Relaxed structures from a DFT study of the aqueous cleavage of the Si-N bond of Si(NH2)F2-N(SiH3)2 (a cluster model of silicon nitride) by F⁻; 3 further explicit waters

They can include metastable forms and fragments. Learned potentials proposed many of the starting structures.

The reactants' complex (3 F, 14 H, 2 N, 3 O and 3 Si atoms, charge -1, singlet), relaxed in B3LYP-D4 in a continuum of water:
25
pbc="F F F"
N 0.675 -0.449 2.015
Si 0.03 1.06 1.72
F 0.83 2.122 2.634
F -1.494 1.282 2.225
N 0.022 1.496 0.076
Si 1.514 1.517 -0.851
Si -1.455 1.975 -0.749
F -0.109 -2.32 0.034
O -0.832 -1.436 -2.329
O 2.463 -2.463 -0.458
O -2.547 -1.903 0.921
H 0.439 -1.224 1.38
H 0.967 -0.751 2.941
H 1.681 2.841 -1.499
H 2.64 1.269 0.077
H 1.5 0.479 -1.909
H -2.512 0.952 -0.587
H -1.96 3.273 -0.241
H -1.106 2.115 -2.183
H -0.533 -1.753 -1.436
H -0.119 -0.856 -2.633
H 2.84 -1.698 0.002
H 1.489 -2.411 -0.269
H -1.626 -2.065 0.587
H -2.799 -1.053 0.532

The products' complex (3 F, 14 H, 2 N, 3 O and 3 Si atoms, charge -1, singlet), relaxed in B3LYP-D4 in a continuum of water:
25
pbc="F F F"
N -0.83 2.17 0.258
Si -2.011 0.903 0.315
F -1.486 -0.636 0.647
F -1.801 0.58 -1.342
N 0.93 -1.309 -0.97
Si 1.053 -0.502 -2.503
Si 1.757 -2.747 -0.461
F -2.179 1.141 2.033
O 0.217 0.443 3.365
O 1.631 0.92 0.954
O -3.658 1.058 0.089
H -4.146 1.243 0.905
H -0.85 2.879 0.989
H 1.043 0.971 -2.34
H 2.352 -0.914 -3.095
H -0.031 -0.877 -3.447
H 3.149 -2.689 -0.967
H 1.757 -2.805 1.022
H 1.134 -4.002 -0.964
H -0.664 0.668 3.01
H 0.806 0.539 2.584
H 0.81 1.406 0.677
H 1.617 0.129 0.38
H 0.033 -1.162 -0.492
H -0.631 2.592 -0.646

An intermediate (3 F, 14 H, 2 N, 3 O and 3 Si atoms, charge -1, singlet), relaxed in B3LYP-D4 in a continuum of water:
25
pbc="F F F"
N -0.514 -0.982 1.694
Si -1.556 -0.723 0.33
F -0.547 -1.769 -0.637
F -2.819 -1.74 0.023
N -1.311 0.591 -0.808
Si -0.248 0.363 -2.169
Si -2.108 2.112 -0.513
F -2.599 0.25 1.293
O 3.446 -0.328 0.372
O 1.418 1.057 1.566
O 2.06 -2.678 -0.259
H 0.101 -1.793 1.691
H -0.904 -0.833 2.622
H -0.195 1.644 -2.92
H -0.722 -0.669 -3.125
H 1.146 0.044 -1.777
H -1.685 2.763 0.752
H -1.732 3.039 -1.613
H -3.59 2.017 -0.53
H 4.127 -0.462 1.049
H 2.745 0.214 0.816
H 0.699 0.364 1.6
H 1.072 1.748 0.981
H 1.148 -2.361 -0.403
H 2.568 -1.865 -0.036

An intermediate (3 F, 14 H, 2 N, 3 O and 3 Si atoms, charge -1, singlet), relaxed in B3LYP-D4 in a continuum of water:
25
pbc="F F F"
N -1.505 1.779 1.253
Si 0.223 1.069 0.572
F -0.462 1.265 -1.02
F 0.71 2.721 0.5
N -0.434 -0.636 0.661
Si -1.481 -1.221 -0.572
Si 0.011 -1.607 2.012
F 0.7 1.02 2.223
O 0.883 0.815 -3.391
O 2.278 -1.198 -1.951
O 1.78 0.563 -0.023
H -1.87 1.203 2.015
H -1.408 2.732 1.613
H -0.841 -1.398 -1.903
H -1.992 -2.564 -0.179
H -2.685 -0.368 -0.775
H 1.477 -1.666 2.251
H -0.427 -3.01 1.769
H -0.629 -1.2 3.296
H 1.421 0.061 -3.066
H 0.372 1.062 -2.595
H 2.369 1.314 -0.178
H 2.064 -0.595 -1.182
H 1.672 -1.948 -1.858
H -2.226 1.806 0.528

An intermediate (3 F, 14 H, 2 N, 3 O and 3 Si atoms, charge -1, singlet), relaxed in B3LYP-D4 in a continuum of water:
25
pbc="F F F"
N -1.142 -0.29 1.752
Si -1.603 0.043 -0.088
F -3.224 0.262 0.363
F -1.909 -1.637 -0.255
N 0.283 -0.401 -0.603
Si 0.566 -2.154 -0.857
Si 0.959 0.583 -1.934
F -1.941 0.295 -1.731
O 1.273 2.547 1.191
O 1.617 -0.026 1.669
O -1.181 1.697 0.189
H -1.517 -1.183 2.079
H -1.54 0.438 2.351
H 2.008 -2.274 -1.211
H -0.211 -2.677 -1.995
H 0.343 -2.897 0.397
H 0.379 1.934 -2.004
H 0.727 -0.145 -3.203
H 2.42 0.685 -1.705
H 0.378 2.378 0.822
H 1.564 1.616 1.42
H 2.409 -0.58 1.689
H 0.896 -0.193 0.282
H -1.443 2.276 -0.539
H -0.109 -0.296 1.921

An intermediate (3 F, 14 H, 2 N, 3 O and 3 Si atoms, charge -1, singlet), relaxed in B3LYP-D4 in a continuum of water:
25
pbc="F F F"
N -1.207 -0.1 1.263
Si 0.158 -0.191 0.065
F 1.182 -0.886 1.233
F -0.914 0.234 -1.192
N 0.852 1.479 0.234
Si 1.973 1.775 1.505
Si 0.339 2.702 -0.861
F 1.296 -0.676 -1.149
O 0.238 -2.395 -2.951
O -2.94 -2.06 0.834
O -0.466 -2.165 -0.273
H -0.863 -0.065 2.223
H -2.339 -1.268 1.117
H 1.439 1.429 2.851
H 3.268 1.056 1.354
H 2.303 3.227 1.543
H 0.608 2.377 -2.288
H -1.11 3.031 -0.756
H 1.076 3.963 -0.571
H 0.818 -1.718 -2.544
H 0.824 -3.139 -3.157
H -1.405 -2.316 -0.003
H -3.01 -2.628 1.616
H -0.383 -2.425 -1.218
H -1.74 0.76 1.124

A reactant or product on its own (2 F, 8 H, 2 N and 3 Si atoms, singlet), relaxed in B3LYP-D4 in a continuum of water:
15
pbc="F F F"
N 1.735 1.471 -0.707
Si 0.326 1.342 0.193
F 0.452 1.795 1.737
F -0.692 2.445 -0.391
N -0.315 -0.23 0.157
Si -1.493 -0.81 1.329
Si 0.149 -1.332 -1.137
H 2.007 2.35 -1.144
H 2.539 0.867 -0.544
H -1.907 0.328 2.18
H -2.674 -1.357 0.619
H -0.908 -1.881 2.17
H 1.595 -1.646 -1.083
H -0.629 -2.575 -0.913
H -0.184 -0.768 -2.466
